Relaxed structures: I4/mcm SrS2(001) on Fd-3m Ge(100)

2 cells of SrS2(001) on 5 of Ge(100), with [110] along [01-3]; the film is strained by +3.6% and +3.6% in the plane and −1.9% along its normal. The learned potential PET-MAD placed the film on the substrate, for up to three pairs of terminations. DFT then relaxed up to 6 Å on each side of the interface, with the rest of the substrate held and the rest of the film rigid, and the same atoms of each slab alone.

The interface (80 Ge, 10 H, 40 S and 20 Sr atoms), relaxed in r2SCAN+rVV10:
150
Lattice="4.0008 8.0016 0 -8.0016 4.0008 0 0 0 56" pbc="T T F"
H -2.807 2.016 7.042
H -1.188 2.007 7.047
H -6.807 6.016 7.042
H -5.189 6.008 7.047
H -2.807 6.016 7.042
H -1.188 6.008 7.047
H 1.194 6.016 7.042
H 2.812 6.008 7.047
H -2.807 10.017 7.042
H -1.188 10.009 7.047
Ge -3.996 2.009 7.986
Ge 0.005 2.009 7.986
Ge -3.996 6.01 7.986
Ge 0.005 6.01 7.986
Ge -3.996 10.011 7.986
Ge 0.003 0.008 9.364
Ge -3.997 4.009 9.364
Ge 0.003 4.009 9.364
Ge -3.997 8.01 9.364
Ge 0.003 8.01 9.364
Ge -5.998 4.005 10.773
Ge -1.997 4.005 10.773
Ge 2.004 4.005 10.773
Ge -1.997 8.006 10.773
Ge 2.004 8.006 10.773
Ge -1.999 2.005 12.194
Ge -6 6.005 12.194
Ge -1.999 6.005 12.194
Ge 2.001 6.005 12.194
Ge -2 10.006 12.194
Ge -4.001 2 13.61
Ge 0 2 13.61
Ge -4.001 6.001 13.61
Ge 0 6.001 13.61
Ge -4.001 10.002 13.61
Ge 0 0 15.025
Ge -4.001 4.001 15.025
Ge 0 4.001 15.025
Ge -4.001 8.002 15.025
Ge 0 8.002 15.025
Ge -6.001 4.001 16.439
Ge -2 4.001 16.439
Ge 2 4.001 16.439
Ge -2 8.002 16.439
Ge 2 8.002 16.439
Ge -2 2 17.854
Ge -6.001 6.001 17.854
Ge -2 6.001 17.854
Ge 2 6.001 17.854
Ge -2 10.002 17.854
Ge -4.001 2 19.268
Ge 0 2 19.268
Ge -4.001 6.001 19.268
Ge 0 6.001 19.268
Ge -4.001 10.002 19.268
Ge 0 0 20.683
Ge -4.001 4.001 20.683
Ge 0 4.001 20.683
Ge -4.001 8.002 20.683
Ge 0 8.002 20.683
Ge -6.001 4.001 22.097
Ge -2 4.001 22.097
Ge 2 4.001 22.097
Ge -2 8.002 22.097
Ge 2 8.002 22.097
Ge -2 2 23.512
Ge -6.001 6.001 23.512
Ge -2 6.001 23.512
Ge 2 6.001 23.512
Ge -2 10.002 23.512
Ge 0.008 1.913 24.919
Ge -4.002 2.04 24.909
Ge -0.004 5.963 24.92
Ge -3.993 6.066 24.926
Ge -4.001 10.017 24.966
Ge -0.053 3.895 26.281
Ge -3.938 4.079 26.301
Ge 0.011 8.011 26.252
Ge -3.954 8.035 26.417
Ge 3.952 7.983 26.46
Ge 1.936 4.095 27.715
Ge -5.907 3.916 27.757
Ge -1.997 3.856 27.792
Ge -1.886 8.002 27.798
Ge 1.87 8.129 27.84
Ge -1.332 5.91 28.981
Ge -6.019 6.028 28.975
Ge 1.242 6.051 29.026
Ge -1.128 9.986 29.093
Ge -2.52 2.023 29.449
S -2.11 5.75 31.062
S 2.051 5.92 31.071
S -6.172 6.09 31.137
S -2.155 10.16 31.068
Sr 3.727 8.03 32.099
Sr -4.138 3.852 32.166
Sr -3.676 8.005 32.174
Sr 0.072 4.407 32.562
S 0.157 1.776 34.368
S -3.366 2.187 34.401
S -6.061 4.646 34.382
S -5.499 8.267 34.435
S -4.395 10.069 34.403
S -2.366 4.06 34.473
S -0.031 6.646 34.5
S -1.89 7.626 34.549
Sr 0.071 4.152 36.216
Sr -3.931 6.153 36.196
Sr 2.07 8.154 36.196
Sr -1.93 10.153 36.216
S -1.993 2.655 38.08
S -3.867 3.65 38.08
S -7.427 4.212 38.079
S 2.134 5.65 38.08
S -6.434 6.088 38.08
S -1.426 6.213 38.079
S -0.433 8.088 38.08
S -3.994 8.656 38.08
Sr 0.07 4.153 39.941
Sr -1.931 10.154 39.941
Sr -3.93 6.152 39.961
Sr 2.071 8.152 39.961
S 0.134 1.649 41.825
S -3.426 2.212 41.825
S -2.434 4.088 41.825
S -5.994 4.656 41.825
S 0.007 6.656 41.825
S -1.867 7.651 41.825
S -5.426 8.213 41.825
S -4.434 10.089 41.825
Sr 0.071 4.152 43.706
Sr -3.931 6.153 43.687
Sr 2.07 8.154 43.687
Sr -1.93 10.153 43.706
S -1.985 2.676 45.508
S -3.876 3.63 45.507
S 2.125 5.63 45.507
S -3.985 8.677 45.508
S -7.409 4.204 45.657
S -6.455 6.097 45.656
S -1.407 6.205 45.657
S -0.453 8.097 45.656
Sr 0.065 4.149 47.454
Sr -3.934 6.155 47.451
Sr 2.067 8.155 47.451
Sr -1.935 10.151 47.454
S -3.397 2.22 48.969
S -2.466 4.092 48.971
S -5.397 8.221 48.969
S -4.466 10.093 48.971

The strained slab of I4/mcm SrS2(001) alone (40 S and 20 Sr atoms), relaxed in r2SCAN+rVV10:
60
Lattice="4.0008 8.0016 0 -8.0016 4.0008 0 0 0 32" pbc="T T F"
S -3.594 9.507 6.876
S 2.305 5.59 6.957
S -6.701 5.532 7.366
S -2.669 4.236 8.153
Sr -4.155 6.976 8.197
Sr -5.582 3.069 8.331
Sr 2.876 8.064 8.349
Sr 0.336 4.027 8.51
S -2.615 3.785 10.195
S -3.439 1.859 10.263
S -0.05 6.497 10.417
S -1.955 7.457 10.431
S -5.359 8.297 10.591
S -4.378 10.174 10.592
S 0.142 1.665 10.674
S -5.966 4.737 10.738
Sr 0.095 4.131 12.34
Sr -3.907 6.132 12.32
Sr 2.094 8.133 12.32
Sr -1.905 10.132 12.34
S -1.969 2.634 14.204
S -3.843 3.629 14.204
S -7.402 4.191 14.203
S 2.159 5.629 14.204
S -6.41 6.067 14.204
S -1.401 6.191 14.203
S -0.409 8.067 14.204
S -3.969 8.636 14.204
Sr 0.094 4.132 16.066
Sr -3.906 6.131 16.085
Sr 2.096 8.132 16.085
Sr -1.906 10.133 16.066
S 0.158 1.629 17.95
S -3.401 2.191 17.949
S -2.409 4.066 17.95
S -5.97 4.635 17.95
S 0.032 6.635 17.95
S -1.842 7.63 17.95
S -5.402 8.192 17.949
S -4.409 10.068 17.95
Sr 0.095 4.131 19.831
Sr -3.907 6.132 19.811
Sr 2.094 8.133 19.811
Sr -1.905 10.132 19.831
S -1.96 2.655 21.633
S -3.852 3.609 21.631
S 2.149 5.609 21.631
S -3.961 8.656 21.633
S -7.384 4.183 21.782
S -6.43 6.076 21.781
S -1.383 6.184 21.782
S -0.429 8.076 21.781
Sr 0.089 4.128 23.578
Sr -3.909 6.134 23.575
Sr 2.092 8.134 23.575
Sr -1.911 10.13 23.578
S -3.372 2.199 25.094
S -2.442 4.071 25.096
S -5.373 8.2 25.094
S -4.442 10.072 25.096
